Relaxed crystal structures

V3Te2Se (Cmcm), relaxed in r2SCAN+rVV10:
{"group": "Cmcm", "cell": {"a": 3.969, "b": 6.486, "c": 19.765}, "sites": [["V", "4c", 0, 0.3483, 0.25], ["V", "8f", 0, 0.3453, 0.0754], ["Te", "8f", 0, 0.312, 0.6614], ["Se", "4a", 0, 0, 0]]}

V3Te2Se (P63/mmc), relaxed in r2SCAN+rVV10:
{"group": "P6_3/mmc", "cell": {"a": 3.965, "c": 18.661}, "sites": [["V", "2a", 0, 0, 0], ["V", "4e", 0, 0, 0.1742], ["Te", "4f", "1/3", "2/3", 0.5867], ["Se", "2c", "1/3", "2/3", 0.25]]}

V3Te2Se (Cmcm), relaxed in r2SCAN+rVV10:
{"group": "Cmcm", "cell": {"a": 11.992, "b": 6.933, "c": 6.101}, "sites": [["V", "4a", 0, 0, 0], ["V", "8e", 0.349, 0, 0], ["Se", "4c", 0, 0.3271, 0.25], ["Te", "8g", 0.3298, 0.3371, 0.25]]}

V3Te2Se (Cmcm), relaxed in r2SCAN+rVV10:
{"group": "Cmcm", "cell": {"a": 4.049, "b": 20.768, "c": 6.015}, "sites": [["V", "4a", 0, 0, 0], ["V", "8f", 0, 0.323, 0.0062], ["Te", "4c", 0, 0.1164, 0.25], ["Te", "4c", 0, 0.4405, 0.25], ["Se", "4c", 0, 0.7782, 0.25]]}

V3Te2Se (R-3m), relaxed in r2SCAN+rVV10:
{"group": "R-3m", "cell": {"a": 4.059, "c": 26.69}, "sites": [["V", "3a", 0, 0, 0], ["V", "6c", 0, 0, 0.1174], ["Te", "6c", 0, 0, 0.2752], ["Se", "3b", 0, 0, 0.5]]}

V3Te2Se (Pmmn), relaxed in r2SCAN+rVV10:
{"group": "Pmmn", "origin": 2, "cell": {"a": 4.049, "b": 6.016, "c": 20.767}, "sites": [["V", "4e", 0.25, 0.9934, 0.0889], ["V", "4e", 0.25, 0.9937, 0.7651], ["V", "4e", 0.25, -0.0006, 0.4119], ["Se", "2a", 0.25, 0.25, 0.19], ["Se", "2a", 0.25, 0.25, 0.8662], ["Te", "2a", 0.25, 0.25, 0.528], ["Te", "2b", 0.25, 0.75, 0.9711], ["Te", "2b", 0.25, 0.75, 0.6475], ["Te", "2b", 0.25, 0.75, 0.2954]]}

V3Te2Se (Pbcm), relaxed in r2SCAN+rVV10:
{"group": "Pbcm", "cell": {"a": 11.965, "b": 6.945, "c": 6.093}, "sites": [["V", "4c", 0.0668, 0.25, 0], ["V", "4c", 0.77, 0.25, 0], ["V", "4c", 0.4155, 0.25, 0], ["Se", "4d", 0.9207, 0.0742, 0.25], ["Te", "4d", 0.2404, 0.0872, 0.25], ["Te", "4d", 0.5905, 0.089, 0.25]]}

V3Te2Se (Pmma), relaxed in r2SCAN+rVV10:
{"group": "Pmma", "cell": {"a": 5.975, "b": 4.061, "c": 62.531}, "sites": [["V", "2a", 0, 0, 0], ["V", "4j", 0, 0.5, 0.0495], ["V", "4i", -0.0005, 0, 0.0991], ["V", "4j", 0.0054, 0.5, 0.1482], ["V", "4i", -0.0004, 0, 0.2071], ["V", "4j", 0, 0.5, 0.2657], ["V", "4i", 0, 0, 0.3242], ["V", "4j", 0, 0.5, 0.3828], ["V", "4i", 0, 0, 0.4414], ["V", "2d", 0, 0.5, 0.5], ["Se", "2f", 0.25, 0.5, 0.8856], ["Se", "2e", 0.25, 0, 0.9353], ["Se", "2f", 0.25, 0.5, 0.9848], ["Se", "2e", 0.25, 0, 0.0344], ["Se", "2f", 0.25, 0.5, 0.0839], ["Se", "2e", 0.25, 0, 0.1334], ["Te", "2f", 0.25, 0.5, 0.1873], ["Te", "2e", 0.25, 0, 0.2457], ["Te", "2f", 0.25, 0.5, 0.3043], ["Te", "2e", 0.25, 0, 0.3629], ["Te", "2f", 0.25, 0.5, 0.4215], ["Te", "2e", 0.25, 0, 0.4801], ["Te", "2f", 0.25, 0.5, 0.5387], ["Te", "2e", 0.25, 0, 0.5972], ["Te", "2f", 0.25, 0.5, 0.6558], ["Te", "2e", 0.25, 0, 0.7144], ["Te", "2f", 0.25, 0.5, 0.773], ["Te", "2e", 0.25, 0, 0.8316]]}

V3Te2Se (Pmmn), relaxed in r2SCAN+rVV10:
{"group": "Pmmn", "origin": 2, "cell": {"a": 11.491, "b": 3.856, "c": 6.533}, "sites": [["V", "2a", 0.25, 0.25, -0.0006], ["V", "4f", 0.5835, 0.25, -0.001], ["Se", "2b", 0.25, 0.75, 0.755], ["Te", "4f", 0.0837, 0.25, 0.2872]]}

V3Te2Se (C2/m), relaxed in r2SCAN+rVV10:
{"group": "C2/m", "cell": {"a": 14.086, "b": 4.04, "c": 9.15, "beta": 103.67}, "sites": [["V", "4i", 0.3163, 0, 0.1505], ["V", "4i", 0.1621, 0, 0.3173], ["V", "2b", 0, 0.5, 0], ["V", "2c", 0, 0, 0.5], ["Se", "4i", 0.3108, 0, 0.8622], ["Te", "4i", 0.3593, 0, 0.4754], ["Te", "4i", 0.9602, 0, 0.1877]]}

VTe (R-3m), relaxed in r2SCAN+rVV10:
{"group": "R-3m", "cell": {"a": 4.168, "c": 27.226}, "sites": [["V", "3a", 0, 0, 0], ["V", "6c", 0, 0, 0.1095], ["Te", "6c", 0, 0, 0.2784], ["Te", "3b", 0, 0, 0.5]]}
